Relaxed crystal structures

YBr3 (R-3), relaxed in HSE06+D3:
{"group": "R-3", "cell": {"a": 6.998, "c": 18.691}, "sites": [["Y", "6c", 0, 0, 0.1663], ["Br", "18f", 0.0009, 0.3464, 0.4157]]}

YBr3 (Cmcm), relaxed in HSE06+D3:
{"group": "Cmcm", "cell": {"a": 3.889, "b": 12.532, "c": 8.967}, "sites": [["Y", "4c", 0, 0.7437, 0.25], ["Br", "4c", 0, 0.0839, 0.25], ["Br", "8f", 0, 0.3545, 0.0668]]}

YSbBr6 (R3), relaxed in HSE06+D3:
{"group": "R3", "cell": {"a": 6.979, "c": 18.657}, "sites": [["Y", "3a", 0, 0, 0.1663], ["Sb", "3a", 0, 0, 0.8337], ["Br", "9b", 0, 0.3414, 0.4155], ["Br", "9b", 0.9971, 0.6575, 0.5845]]}

YAsBr6 (R3), relaxed in HSE06+D3:
{"group": "R3", "cell": {"a": 6.782, "c": 18.541}, "sites": [["Y", "3a", 0, 0, 0.1663], ["As", "3a", 0, 0, 0.8347], ["Br", "9b", 0.0181, 0.3505, 0.4181], ["Br", "9b", 0.0145, 0.6605, 0.5841]]}

YSbBr3Cl3 (R3), relaxed in HSE06+D3:
{"group": "R3", "cell": {"a": 6.899, "c": 17.994}, "sites": [["Y", "3a", 0, 0, 0.1663], ["Sb", "3a", 0, 0, 0.8247], ["Br", "9b", 0.0032, 0.3475, 0.4056], ["Cl", "9b", 0.9916, 0.649, 0.5741]]}

YSbBr6 (P312), relaxed in HSE06+D3:
{"group": "P312", "cell": {"a": 6.957, "c": 6.23}, "sites": [["Y", "1f", "2/3", "1/3", 0.5], ["Sb", "1d", "1/3", "2/3", 0.5], ["Br", "6l", 0.9984, 0.3377, 0.2474]]}

LiYSnBr6 (P312), relaxed in HSE06+D3:
{"group": "P312", "cell": {"a": 7.079, "c": 6.169}, "sites": [["Y", "1f", "2/3", "1/3", 0.5], ["Sn", "1d", "1/3", "2/3", 0.5], ["Li", "1b", 0, 0, 0.5], ["Br", "6l", 0.9817, 0.3117, 0.2478]]}

YSbBr6 (C2), relaxed in HSE06+D3:
{"group": "C2", "cell": {"a": 6.985, "b": 12.081, "c": 6.665, "beta": 109.92}, "sites": [["Y", "2a", 0, 0.1667, 0], ["Sb", "2a", 0, 0.8338, 0], ["Br", "4c", 0.238, 0.0011, 0.2559], ["Br", "4c", 0.248, 0.1701, 0.7501], ["Br", "4c", 0.2489, 0.8294, 0.7494]]}

YSbBr6 (P-31m), relaxed in HSE06+D3:
{"group": "P-31m", "cell": {"a": 6.617, "c": 7.137}, "sites": [["Y", "1a", 0, 0, 0], ["Sb", "1b", 0, 0, 0.5], ["Br", "6k", 0.3263, 0, 0.2482]]}
